Relaxed point defects in PS2BrZn4 (I-4)

Each is one defect in a periodic cell, named by the atoms that it adds and removes. Nearby atoms may have rearranged, and its site needn't be the most stable one. Unless it was free, the lattice is the bulk crystal's, which may come from another functional.

Zn in place of one Br atom (Br5P6S12Zn25, charge -2, atomic moments summing to 0.5 μB), relaxed in r2SCAN:
48
Lattice="2.7735 -8.3206 -5.5255 2.7735 8.3206 -5.5255 8.3206 -2.7735 5.5255" pbc="T T T"
Br 5.479 -2.813 -8.256
S 8.308 -0.059 -8.308
Zn 7.059 -1.227 -6.7
Zn 3.948 -4.35 -6.618
S 5.638 -5.614 -5.588
P 8.276 -2.805 -5.575
S 10.988 -0.077 -5.625
S 5.485 -0.012 -5.569
P 2.82 -8.306 -5.472
P 2.697 -2.982 -5.263
Zn 4.353 -1.627 -4.351
Zn 6.797 1.49 -4.437
Zn 4.336 3.972 -4.382
Zn 6.802 -4.019 -4.33
Zn 9.803 -1.673 -4.337
Zn 4.235 -6.98 -4.181
Zn 12.367 -3.902 -4.246
Zn 3.039 -5.37 -2.926
Br 2.792 -0.003 -2.754
S 5.599 2.746 -2.828
Br 8.332 -5.568 -2.729
S 5.667 -2.754 -2.75
S 11.052 -2.786 -2.694
Br 8.382 0.004 -2.75
S 11.03 2.843 -2.687
Zn 11.916 -0.594 -2.116
Zn 4.328 -4.168 -1.379
Zn 4.427 1.484 -1.265
Zn 6.733 4.044 -1.267
Zn 9.895 -9.614 -1.176
Zn 6.666 -7.087 -1.237
Zn 6.85 -1.511 -1.216
Zn 9.997 -4.145 -1.06
Zn 1.208 -1.536 -1.143
Zn 9.871 1.655 -1.057
P 5.57 -5.533 0.01
S 2.828 -2.767 -0.001
S 8.38 -2.801 0.038
P 5.607 -0.017 0.001
P 11.093 0.031 -0.026
S 8.254 2.848 0.076
Zn 7.069 -4.352 1.229
Zn 4.03 -1.181 1.19
Zn 9.636 -1.205 1.22
Zn 7.048 1.217 1.271
Zn 9.407 -7.132 1.551
Br 5.551 -2.781 2.757
S 8.335 -0.025 2.784

Zn in place of one S atom (Br6P6S11Zn25, charge +2), relaxed in r2SCAN:
48
Lattice="2.7735 -8.3206 -5.5255 2.7735 8.3206 -5.5255 8.3206 -2.7735 5.5255" pbc="T T T"
Br 5.54 -2.771 -8.312
Zn 7.345 -1.527 -7.055
Zn 3.727 1.526 -7.044
Zn 4.003 -4.312 -6.739
S 5.541 -5.559 -5.522
Zn 5.543 0.007 -5.541
P 2.782 2.78 -5.457
P 8.277 -2.762 -5.445
Zn 4.275 -7.143 -4.365
Zn 12.357 -3.963 -4.357
Zn 9.834 -1.514 -4.355
Zn 6.768 -4.026 -4.283
Zn 4.337 3.996 -4.321
Zn 4.001 -1.823 -4.008
Zn 7.085 1.828 -3.97
S 5.577 -8.298 -2.809
Br 2.761 -5.556 -2.786
Br 8.3 -5.542 -2.758
S 11.053 -2.792 -2.816
Br 2.782 0 -2.756
S 11.096 2.746 -2.777
Br 8.294 5.518 -2.763
S 5.565 -2.798 -2.71
Br 8.33 -0.001 -2.734
S 5.522 2.817 -2.695
Zn 9.902 -9.594 -1.261
Zn 6.788 -7.086 -1.225
Zn 4.316 -4.046 -1.176
Zn 9.833 -4.008 -1.237
Zn 1.183 -1.528 -1.232
Zn 6.758 -1.503 -1.17
Zn 4.343 1.499 -1.171
Zn 9.911 1.53 -1.186
Zn 6.764 4.069 -1.145
P 11.084 -5.533 -0.084
S 8.343 -8.324 -0.029
P 5.561 -5.57 -0.042
S 2.773 -2.767 -0.011
S 8.311 -2.783 0.013
P 5.571 0.014 0.017
S 8.321 2.771 0.01
Zn 9.573 -6.73 1.172
Zn 7.051 -4.349 1.225
Zn 4.074 -1.223 1.187
Zn 9.554 -1.225 1.219
Zn 7.066 1.211 1.244
S 8.342 0.006 2.762
P 8.314 -2.779 5.488

Zn in place of one S atom (Br6P6S11Zn25, charge +4), relaxed in r2SCAN:
48
Lattice="2.7735 -8.3206 -5.5255 2.7735 8.3206 -5.5255 8.3206 -2.7735 5.5255" pbc="T T T"
Br 5.545 -2.775 -8.32
Zn 3.702 1.649 -7.281
Zn 7.472 -1.631 -7.168
Zn 4.019 -4.34 -6.74
S 5.53 -5.563 -5.488
P 8.244 -2.793 -5.452
Zn 4.278 -7.182 -4.366
Zn 12.396 -3.956 -4.354
Zn 9.84 -1.573 -4.403
Zn 4.259 4.268 -4.396
Zn 6.803 -4.084 -4.245
Zn 3.998 -2.11 -3.991
Zn 3.872 1.665 -3.926
Zn 7.226 1.888 -3.881
S 5.588 -8.306 -2.826
Br 2.817 -5.558 -2.8
Br 8.334 -5.564 -2.755
S 11.065 -2.807 -2.837
Br 2.868 -0.126 -2.758
S 11.143 2.678 -2.808
Br 8.289 5.46 -2.782
S 5.606 -2.871 -2.688
Br 8.365 -0.023 -2.723
S 5.469 2.795 -2.743
Zn 9.889 -9.649 -1.317
Zn 9.795 1.613 -1.3
Zn 6.804 -7.137 -1.232
Zn 9.873 -4.009 -1.249
Zn 1.099 -1.625 -1.183
Zn 6.761 -1.525 -1.215
Zn 4.369 -4.092 -1.138
Zn 6.905 4.163 -1.025
Zn 4.439 1.57 -0.915
S 8.342 -8.403 -0.073
P 11.068 -5.583 -0.128
S 2.834 -2.718 -0.069
P 5.613 -5.612 -0.033
S 8.309 -2.818 -0.039
P 5.659 -0.022 0.047
P 11.099 0.017 -0.023
S 8.345 2.744 0.049
Zn 9.574 -6.823 1.089
Zn 9.339 -1.138 1.059
Zn 7.091 -4.378 1.217
Zn 4.101 -1.185 1.2
Zn 7.065 1.223 1.322
S 8.372 -0.018 2.765
P 8.326 -2.788 5.461

Zn in place of one S atom (Br6P6S11Zn25, charge -2), relaxed in r2SCAN:
48
Lattice="2.7735 -8.3206 -5.5255 2.7735 8.3206 -5.5255 8.3206 -2.7735 5.5255" pbc="T T T"
Br 5.331 -2.795 -8.268
S 8.334 -0.116 -8.295
Br 5.499 2.786 -8.293
Zn 7.05 -1.386 -6.807
Zn 3.881 1.27 -6.799
Zn 3.967 -4.301 -6.672
S 5.474 -0.102 -5.788
P 8.276 -2.838 -5.553
P 2.979 2.827 -5.398
S 5.43 -5.535 -5.28
Zn 6.683 1.647 -4.688
Zn 12.262 -4.088 -4.356
Zn 9.774 -1.582 -4.369
Zn 4.258 -1.507 -4.359
Zn 6.758 -3.902 -4.255
Zn 4.794 3.978 -4.285
Zn 4.225 -7.21 -4.228
Zn 5.306 2.046 -2.918
Br 8.365 -5.529 -2.775
S 11.03 -2.786 -2.815
S 5.583 -2.609 -2.764
Br 2.739 -0.038 -2.769
S 11.043 2.714 -2.751
Br 8.429 -0.042 -2.742
Br 8.351 5.435 -2.726
Zn 5.395 4.189 -1.905
Zn 9.895 -9.696 -1.254
Zn 6.812 -7.114 -1.311
Zn 4.454 -3.979 -1.292
Zn 1.182 -1.496 -1.29
Zn 9.869 -4.024 -1.207
Zn 6.815 -1.344 -1.197
Zn 9.936 1.497 -1.02
Zn 4.508 1.756 -0.775
P 5.641 -5.558 -0.151
S 2.861 -2.7 -0.191
S 8.333 -8.375 -0.047
P 11.05 -5.549 0.025
S 8.34 -2.73 0.02
S 8.276 2.721 -0.042
P 11.066 5.472 0.04
P 5.589 -0.02 0.199
Zn 9.535 -6.766 1.217
Zn 7.036 -4.336 1.221
Zn 9.715 -1.188 1.237
Zn 7.216 1.174 1.247
Zn 4.11 -1.344 1.265
S 8.394 -0.071 2.83

Zn in place of one S atom (Br6P6S11Zn25, charge -4), loosely relaxed in r2SCAN:
48
Lattice="2.7735 -8.3206 -5.5255 2.7735 8.3206 -5.5255 8.3206 -2.7735 5.5255" pbc="T T T"
Br 5.395 -2.836 -8.404
S 8.28 -0.064 -8.369
Zn 4.217 1.171 -6.876
Zn 3.973 -4.354 -6.806
Zn 6.157 -0.922 -6.165
S 5.601 -5.562 -5.555
P 8.072 -2.499 -5.614
S 11.008 -0.054 -5.634
P 13.802 -2.785 -5.507
P 8.332 2.659 -5.403
Zn 4.61 0.238 -4.739
Zn 4.324 -7.147 -4.361
Zn 4.598 -2.069 -4.412
Zn 9.695 -1.586 -4.351
Zn 6.552 1.495 -4.443
Zn 6.937 -4.013 -4.311
Zn 12.24 -3.909 -4.277
Zn 4.239 4.012 -4.294
Br 2.862 -5.48 -2.861
Br 8.341 -5.622 -2.781
S 10.989 -2.694 -2.847
Br 8.354 0.02 -2.671
S 5.556 2.98 -2.684
S 5.698 -3.025 -2.577
Br 2.546 0.135 -2.455
Zn 9.902 -9.584 -1.27
Zn 6.631 -7.086 -1.335
Zn 4.434 1.532 -1.276
Zn 1.141 -1.551 -1.163
Zn 6.92 -1.583 -1.215
Zn 9.795 1.653 -1.16
Zn 4.36 -4.164 -1.1
Zn 6.603 4.31 -1.143
Zn 10.937 -3.489 -0.47
P 11.169 0.141 -0.189
P 5.631 -0.036 -0.095
P 11.07 -5.744 0.017
S 2.795 -2.766 -0.012
S 8.499 -2.801 0.011
S 8.172 2.888 -0.009
Zn 9.438 -6.806 1.114
Zn 7.173 -4.344 1.08
Zn 9.797 -1.176 1.103
Zn 4.047 -1.107 1.147
Zn 7.013 1.23 1.217
S 8.306 -5.545 2.737
Br 5.563 -2.746 2.713
S 8.344 -0.048 2.661

Zn in place of one S atom (Br6P6S11Zn25, charge +1, atomic moments summing to 0.5 μB), relaxed in r2SCAN:
48
Lattice="2.7735 -8.3206 -5.5255 2.7735 8.3206 -5.5255 8.3206 -2.7735 5.5255" pbc="T T T"
Br 5.521 -2.818 -8.407
Zn 7.134 -1.383 -7.068
Zn 3.918 1.298 -7.016
Zn 4.019 -4.261 -6.75
P 2.843 -2.692 -5.564
S 5.547 -5.526 -5.521
P 8.215 -2.666 -5.527
Zn 5.554 0.024 -5.523
P 2.847 2.682 -5.527
P 8.248 2.67 -5.473
S 5.535 5.534 -5.533
Zn 12.329 -3.952 -4.362
Zn 9.79 -1.466 -4.395
Zn 4.278 -7.1 -4.348
Zn 6.786 -3.972 -4.3
Zn 4.342 3.922 -4.33
Zn 4.144 -1.699 -3.993
Zn 6.875 1.546 -4.008
S 10.986 -2.779 -2.884
S 5.584 -8.294 -2.838
Br 2.77 -5.507 -2.828
Br 8.312 -5.521 -2.755
S 11.107 2.749 -2.767
Br 8.303 5.541 -2.758
S 5.576 -2.845 -2.656
Br 2.767 0.015 -2.703
Br 8.396 -0.033 -2.657
S 5.539 2.836 -2.663
Zn 9.906 -9.579 -1.258
Zn 6.74 -7.064 -1.224
Zn 9.878 -3.989 -1.229
Zn 1.179 -1.516 -1.213
Zn 6.771 -1.514 -1.164
Zn 4.356 1.527 -1.161
Zn 9.949 1.491 -1.175
Zn 4.312 -4.103 -1.145
Zn 6.743 4.116 -1.143
S 8.354 -8.274 -0.049
S 8.302 -2.816 0.04
P 5.57 0.009 0.013
S 8.321 2.773 -0.018
Zn 9.619 -6.692 1.171
Zn 7.007 -4.398 1.236
Zn 4.065 -1.232 1.175
Zn 9.578 -1.225 1.213
Zn 7.069 1.215 1.23
S 8.357 0.024 2.76
P 8.314 -2.76 5.511

Zn in place of one S atom (Br6P6S11Zn25, charge +3, atomic moments summing to 0.5 μB), relaxed in r2SCAN:
48
Lattice="2.7735 -8.3206 -5.5255 2.7735 8.3206 -5.5255 8.3206 -2.7735 5.5255" pbc="T T T"
Br 5.539 -2.76 -8.306
Zn 3.685 1.617 -7.206
Zn 7.456 -1.617 -7.13
Zn 3.998 -4.31 -6.73
S 5.51 -5.539 -5.479
P 8.293 -2.812 -5.462
P 2.801 2.736 -5.429
Zn 4.463 1.18 -4.543
Zn 4.271 -7.163 -4.358
Zn 12.369 -3.971 -4.371
Zn 9.854 -1.553 -4.397
Zn 6.772 -4.026 -4.266
Zn 4.288 4.127 -4.277
Zn 4.03 -1.873 -4.005
Zn 7.071 1.745 -4.011
S 5.574 -8.294 -2.804
Br 2.771 -5.55 -2.791
S 11.055 -2.808 -2.829
Br 8.289 5.498 -2.76
Br 8.3 -5.541 -2.748
S 5.578 -2.806 -2.691
Br 2.791 0.021 -2.728
Br 8.366 -0.02 -2.726
S 5.496 2.807 -2.701
Zn 9.881 -9.601 -1.279
Zn 9.893 1.526 -1.257
Zn 6.782 -7.094 -1.214
Zn 4.327 -4.051 -1.166
Zn 9.828 -4.012 -1.243
Zn 1.143 -1.584 -1.175
Zn 6.764 -1.499 -1.176
Zn 4.345 1.559 -1.052
Zn 6.847 4.042 -1.103
P 11.093 -5.517 -0.09
S 8.343 -8.338 -0.039
P 5.554 -5.584 -0.032
S 2.786 -2.754 -0.002
S 8.294 -2.805 0.012
P 5.589 0.018 0.019
S 8.371 2.71 0.027
Zn 9.595 -6.754 1.134
Zn 7.037 -4.372 1.243
Zn 4.082 -1.191 1.201
Zn 9.472 -1.247 1.22
Zn 7.047 1.218 1.278
S 8.358 -5.603 2.743
S 8.344 0.01 2.769
P 8.311 -2.772 5.475

Zn in place of one S atom (Br6P6S11Zn25, charge -1, atomic moments summing to 0.6 μB), loosely relaxed in r2SCAN:
48
Lattice="2.7735 -8.3206 -5.5255 2.7735 8.3206 -5.5255 8.3206 -2.7735 5.5255" pbc="T T T"
Br 5.467 -2.857 -8.328
S 8.344 -0.068 -8.321
Br 5.49 2.792 -8.279
Zn 7.055 -1.325 -6.851
Zn 3.891 1.254 -6.82
Zn 3.942 -4.253 -6.723
S 5.471 -0.094 -5.774
P 8.247 -2.745 -5.533
P 2.897 2.777 -5.452
S 5.386 -5.482 -5.277
Zn 6.74 1.566 -4.686
Zn 12.288 -4.098 -4.4
Zn 9.857 -1.586 -4.39
Zn 4.233 -1.489 -4.343
Zn 4.651 3.806 -4.304
Zn 4.184 -7.181 -4.221
Zn 6.738 -3.852 -4.237
Br 8.347 -5.514 -2.81
S 11.065 -2.814 -2.839
Br 8.45 -0.064 -2.776
Zn 5.47 1.978 -2.82
S 11.092 2.756 -2.758
S 5.525 -2.613 -2.74
Br 2.817 0.038 -2.715
Br 8.312 5.464 -2.744
Zn 5.399 4.016 -1.626
Zn 9.894 -9.685 -1.27
Zn 6.82 -7.089 -1.312
Zn 4.421 -4.006 -1.264
Zn 9.844 -4.003 -1.241
Zn 1.234 -1.524 -1.233
Zn 6.821 -1.372 -1.236
Zn 9.952 1.522 -1.087
Zn 4.427 1.798 -0.684
S 8.354 -8.351 -0.062
P 5.643 -5.557 -0.124
S 2.838 -2.787 -0.059
S 8.284 2.719 -0.077
P 11.045 -5.508 -0.001
S 8.323 -2.728 0.013
P 11.079 5.481 0.011
P 5.578 -0.005 0.116
Zn 9.553 -6.748 1.2
Zn 7.035 -4.323 1.238
Zn 4.113 -1.322 1.247
Zn 9.672 -1.212 1.245
Zn 7.192 1.19 1.212
S 8.37 -0.044 2.8

Zn in place of one S atom (Br6P6S11Zn25, charge -3, atomic moments summing to 0.4 μB), relaxed in r2SCAN:
48
Lattice="2.7735 -8.3206 -5.5255 2.7735 8.3206 -5.5255 8.3206 -2.7735 5.5255" pbc="T T T"
Br 5.366 -2.786 -8.271
S 8.337 -0.113 -8.292
Br 5.491 2.787 -8.309
Zn 7.048 -1.361 -6.779
Zn 3.847 1.291 -6.794
Zn 3.998 -4.282 -6.697
S 5.455 -0.074 -5.798
P 8.298 -2.814 -5.569
P 2.753 8.238 -5.482
P 2.931 2.855 -5.433
S 5.435 -5.504 -5.263
Zn 6.73 1.639 -4.616
Zn 9.775 -1.58 -4.368
Zn 4.239 -1.462 -4.358
Zn 12.28 -4.1 -4.333
Zn 6.771 -3.853 -4.265
Zn 4.242 -7.207 -4.241
Zn 4.731 3.926 -4.19
Zn 5.303 1.987 -2.902
Br 8.368 -5.523 -2.788
S 11.032 -2.781 -2.811
S 5.553 -2.6 -2.767
Br 2.673 -0.069 -2.783
Br 8.43 -0.072 -2.76
S 11.035 2.724 -2.772
Br 8.37 5.432 -2.714
Zn 5.615 4.06 -1.848
Zn 9.909 -9.699 -1.258
Zn 6.818 -7.113 -1.312
Zn 4.432 -3.978 -1.288
Zn 1.186 -1.51 -1.294
Zn 9.863 -4.017 -1.214
Zn 6.784 -1.33 -1.21
Zn 9.883 1.477 -1.079
Zn 4.526 1.801 -0.77
P 5.643 -5.552 -0.166
S 2.829 -2.741 -0.161
S 8.346 -8.371 -0.051
P 11.062 -5.539 0.008
S 8.327 -2.72 0.003
S 8.286 2.728 -0.014
P 5.556 -0.033 0.206
Zn 9.54 -6.747 1.203
Zn 7.038 -4.334 1.203
Zn 9.709 -1.175 1.219
Zn 7.202 1.162 1.226
Zn 4.088 -1.376 1.265
S 8.398 -0.058 2.828

Zn in place of one P atom (Br6P5S12Zn25, charge +1), loosely relaxed in r2SCAN:
48
Lattice="2.7735 -8.3206 -5.5255 2.7735 8.3206 -5.5255 8.3206 -2.7735 5.5255" pbc="T T T"
Br 5.434 -2.64 -8.439
S 8.333 -0.065 -8.33
Br 5.519 2.721 -8.341
Zn 7.036 -1.299 -6.826
Zn 3.991 1.344 -6.757
Zn 3.885 -4.33 -6.748
S 5.566 -5.54 -5.651
P 8.27 -2.756 -5.556
S 5.535 0.006 -5.591
P 8.363 2.743 -5.504
S 5.631 5.391 -5.489
S 11.003 0.094 -5.365
Zn 4.919 -7.645 -4.945
Zn 11.905 -3.908 -4.366
Zn 4.328 -1.612 -4.419
Zn 6.819 1.523 -4.351
Zn 6.797 -3.999 -4.331
Zn 9.668 -1.505 -4.254
Zn 4.202 3.962 -4.287
Br 2.879 0.027 -2.925
Br 8.302 -5.581 -2.792
S 5.512 -2.825 -2.806
S 5.565 2.777 -2.821
S 10.967 -2.689 -2.71
Br 8.259 0.047 -2.719
Br 8.31 5.504 -2.725
Zn 6.716 -7.069 -1.265
Zn 4.36 -4.173 -1.29
Zn 6.683 -1.549 -1.259
Zn 4.397 1.526 -1.307
Zn 9.488 -9.49 -1.212
Zn 9.838 -4.045 -1.205
Zn 1.704 -1.35 -1.153
Zn 9.945 1.612 -1.181
Zn 6.662 4.009 -1.203
P 11.053 -5.561 -0.016
S 8.26 -2.783 -0.019
P 5.468 -0.046 -0.027
P 11.024 0.01 0.012
S 8.198 2.686 -0.003
Zn 10.976 5.454 -0.023
Zn 7.116 -4.387 1.232
Zn 9.494 -1.212 1.171
Zn 4.08 -1.348 1.256
Zn 6.963 1.102 1.263
Zn 9.631 -6.679 1.392
S 8.222 -0.16 2.852
S 8.427 -5.312 2.957

Zn in place of one P atom (Br6P5S12Zn25, charge +3), relaxed in r2SCAN:
48
Lattice="2.7735 -8.3206 -5.5255 2.7735 8.3206 -5.5255 8.3206 -2.7735 5.5255" pbc="T T T"
Br 5.542 -2.721 -8.328
S 8.317 -0.038 -8.27
Br 5.522 2.743 -8.32
Zn 3.932 -4.265 -6.715
Zn 7.084 -1.235 -6.669
Zn 3.995 1.229 -6.674
S 5.549 -5.523 -5.58
P 8.295 -2.783 -5.54
S 5.541 -0.001 -5.48
S 11.063 -0.014 -5.477
P 2.783 2.763 -5.527
P 8.312 2.764 -5.488
S 5.561 5.532 -5.466
Zn 6.823 -3.963 -4.28
Zn 4.301 -1.592 -4.316
Zn 9.748 -1.593 -4.288
Zn 6.819 1.551 -4.272
Zn 4.28 3.922 -4.293
Zn 12.012 -4.372 -3.963
Zn 4.609 -6.71 -3.939
Br 8.32 -5.571 -2.768
S 5.531 -2.786 -2.762
S 11.105 -2.729 -2.766
Br 8.333 -0.005 -2.767
S 5.555 2.773 -2.758
S 11.058 2.781 -2.773
Br 2.721 0.016 -2.716
Zn 9.507 -9.258 -1.582
Zn 1.606 -1.843 -1.579
Zn 6.76 -1.497 -1.269
Zn 6.746 -7.026 -1.2
Zn 4.405 -4.022 -1.181
Zn 9.86 -4.017 -1.222
Zn 9.899 1.443 -1.247
Zn 4.395 1.518 -1.207
Zn 6.712 4.047 -1.221
S 8.317 2.749 -0.076
P 11.081 -5.507 -0.009
S 8.305 -2.761 -0.041
P 5.568 -0.009 -0.019
Zn 7.079 -4.315 1.146
Zn 9.576 -1.237 1.144
Zn 9.569 -6.716 1.166
Zn 4.046 -1.157 1.184
Zn 7.046 1.202 1.199
S 8.374 -0.008 2.742
Br 5.577 -2.768 2.785
Zn 8.326 -2.75 5.487

Zn in place of one P atom (Br6P5S12Zn25, charge -1), relaxed in r2SCAN:
48
Lattice="2.7735 -8.3206 -5.5255 2.7735 8.3206 -5.5255 8.3206 -2.7735 5.5255" pbc="T T T"
Br 5.496 -2.75 -8.374
Br 5.444 2.79 -8.211
Zn 4.052 -4.255 -6.857
Zn 7.147 -1.24 -6.848
Zn 3.948 1.241 -6.776
S 5.735 -5.467 -5.738
P 8.35 -2.75 -5.604
S 5.531 -0.056 -5.595
S 5.603 5.399 -5.466
S 10.972 0.155 -5.417
Zn 4.336 -7.189 -5.198
Zn 11.911 -4.088 -4.425
Zn 4.3 -1.638 -4.369
Zn 6.821 1.501 -4.39
Zn 6.88 -3.96 -4.344
Zn 9.836 -1.564 -4.331
Zn 4.216 3.903 -4.34
S 5.407 -8.259 -2.93
Br 2.861 -0.024 -2.904
S 5.574 2.726 -2.86
Br 8.296 -5.587 -2.809
S 5.545 -2.856 -2.802
Br 8.252 -0.056 -2.772
S 10.96 -2.829 -2.709
Br 8.346 5.537 -2.71
Zn 6.643 -7.087 -1.345
Zn 4.465 1.44 -1.314
Zn 6.743 4.049 -1.335
Zn 4.333 -4.134 -1.247
Zn 9.834 -4.115 -1.151
Zn 6.715 -1.597 -1.22
Zn 9.901 1.565 -1.208
Zn 1.489 -1.326 -0.943
Zn 10.325 -8.926 -0.452
S 8.097 2.574 -0.087
P 11.077 -5.652 0.004
P 5.577 -5.582 -0.01
S 8.269 -2.839 0.024
P 5.462 -0.132 -0.009
P 11.021 -0.041 -0.037
Zn 10.739 5.398 -0.023
Zn 9.51 -1.223 1.192
Zn 6.979 1.018 1.224
Zn 7 -4.367 1.312
Zn 3.979 -1.291 1.29
Zn 9.512 -6.653 1.382
S 8.302 -0.05 2.78
S 8.367 -5.373 2.926

Zn in place of one P atom (Br6P5S12Zn25, charge -3), loosely relaxed in r2SCAN:
48
Lattice="2.7735 -8.3206 -5.5255 2.7735 8.3206 -5.5255 8.3206 -2.7735 5.5255" pbc="T T T"
S 8.225 0.034 -8.336
Br 5.623 -2.879 -8.191
Br 5.47 2.833 -8.206
Zn 7.205 -1.271 -6.78
Zn 4.015 -4.352 -6.733
Zn 3.985 1.324 -6.714
S 5.562 -0.034 -5.561
P 8.324 2.72 -5.568
S 5.573 -5.562 -5.526
P 8.379 -2.779 -5.528
S 11.033 0.063 -5.481
S 5.614 5.4 -5.491
Zn 3.615 -7.662 -4.905
Zn 6.822 -4.006 -4.403
Zn 4.291 -1.594 -4.346
Zn 9.922 -1.617 -4.33
Zn 6.822 1.526 -4.329
Zn 4.262 3.933 -4.275
Zn 12.804 -3.488 -4.085
Br 2.869 0.034 -2.924
Br 8.149 5.464 -2.946
Br 8.3 -5.563 -2.765
S 5.554 -2.82 -2.794
Br 8.282 -0.042 -2.766
S 5.563 2.718 -2.776
S 11.035 -2.744 -2.639
Zn 6.686 -7.152 -1.27
Zn 4.329 -4.128 -1.274
Zn 6.794 4.026 -1.251
Zn 9.858 -4.077 -1.172
Zn 6.709 -1.535 -1.231
Zn 4.309 1.524 -1.209
Zn 9.906 1.619 -1.181
Zn 10.306 5.02 -0.938
Zn 10.254 -9.267 -0.782
Zn 1.473 -1.25 -0.814
P 11.091 -5.601 0
S 8.269 -2.798 0.012
P 5.463 -0.051 -0.026
P 11.048 0.026 0.009
S 8.264 2.751 -0.019
Zn 7.031 1.178 1.081
Zn 7.011 -4.408 1.232
Zn 3.915 -1.188 1.228
Zn 9.522 -1.179 1.211
Zn 9.542 -6.741 1.266
S 8.293 0.088 2.685
S 8.332 -5.511 2.767

Zn in place of one P atom (Br6P5S12Zn25, charge +2, atomic moments summing to 0.5 μB), relaxed in r2SCAN:
48
Lattice="2.7735 -8.3206 -5.5255 2.7735 8.3206 -5.5255 8.3206 -2.7735 5.5255" pbc="T T T"
Zn 5.518 0.045 -10.828
Br 5.506 -2.699 -8.354
Zn 3.988 -4.24 -6.722
Zn 7.102 -1.246 -6.732
Zn 4 1.251 -6.725
S 5.636 -5.437 -5.585
P 8.333 -2.751 -5.549
P 2.77 -2.749 -5.519
S 5.549 0.001 -5.521
S 11.073 0.008 -5.455
P 8.325 2.772 -5.478
S 5.563 5.512 -5.443
Zn 4.511 -6.898 -4.271
Zn 12.089 -4.167 -4.29
Zn 6.849 -3.907 -4.277
Zn 4.315 -1.576 -4.338
Zn 9.795 -1.592 -4.268
Zn 6.801 1.555 -4.301
Zn 4.211 3.951 -4.265
Br 2.786 -5.55 -2.778
Br 8.33 -5.558 -2.762
S 5.53 -2.766 -2.757
S 11.107 -2.768 -2.763
Br 8.301 -0.019 -2.773
S 5.532 2.767 -2.781
S 11.06 2.781 -2.752
S 5.547 -8.295 -2.747
Br 2.709 -0.002 -2.698
Br 8.348 5.55 -2.714
Zn 9.549 -9.323 -1.484
Zn 1.593 -1.85 -1.53
Zn 6.753 -7.011 -1.209
Zn 4.396 -4.056 -1.21
Zn 9.887 -4.029 -1.218
Zn 6.743 -1.507 -1.23
Zn 9.864 1.441 -1.243
Zn 4.401 1.534 -1.19
Zn 6.685 4.001 -1.206
S 8.24 2.663 -0.074
S 8.311 -2.773 -0.031
P 5.539 -0.021 0.008
P 11.088 -0.02 -0.01
Zn 9.615 -6.743 1.222
Zn 7.076 -4.306 1.179
Zn 4.014 -1.155 1.228
Zn 9.569 -1.239 1.162
Zn 7.032 1.155 1.248
S 8.374 -0.038 2.79

Zn in place of one P atom (Br6P5S12Zn25, charge -2, atomic moments summing to 0.5 μB), loosely relaxed in r2SCAN:
48
Lattice="2.7735 -8.3206 -5.5255 2.7735 8.3206 -5.5255 8.3206 -2.7735 5.5255" pbc="T T T"
Br 5.543 -2.812 -8.293
Br 5.466 2.784 -8.209
Zn 4.014 -4.277 -6.801
Zn 7.181 -1.244 -6.81
Zn 3.967 1.256 -6.763
S 5.649 -5.513 -5.661
P 8.358 -2.767 -5.573
S 5.551 -0.047 -5.579
P 8.342 2.743 -5.532
S 5.617 5.386 -5.464
S 11.01 0.105 -5.426
Zn 4.116 -7.255 -5.043
Zn 6.848 -3.986 -4.377
Zn 4.287 -1.614 -4.367
Zn 6.822 1.514 -4.357
Zn 12.143 -4.076 -4.333
Zn 9.894 -1.615 -4.336
Zn 4.229 3.902 -4.32
S 5.445 -8.264 -2.851
Br 2.874 0.021 -2.939
Br 8.277 -5.575 -2.791
S 5.542 -2.843 -2.811
Br 8.268 -0.058 -2.767
S 5.563 2.725 -2.82
Br 8.268 5.523 -2.785
S 11.006 -2.83 -2.691
Zn 6.669 -7.128 -1.267
Zn 4.332 -4.139 -1.264
Zn 4.377 1.466 -1.286
Zn 6.759 4.044 -1.307
Zn 9.828 -4.089 -1.158
Zn 6.708 -1.565 -1.235
Zn 9.94 1.619 -1.191
Zn 1.59 -1.217 -0.849
Zn 10.274 -9.078 -0.683
Zn 10.639 5.303 -0.367
S 8.145 2.629 -0.063
P 11.06 -5.622 0.01
S 8.254 -2.817 0.016
P 5.431 -0.111 -0.027
P 11.035 -0.023 -0.038
Zn 6.952 1.088 1.148
Zn 9.506 -1.199 1.179
Zn 7.004 -4.381 1.312
Zn 3.962 -1.27 1.3
Zn 9.509 -6.688 1.354
S 8.303 0.058 2.693
S 8.372 -5.405 2.873
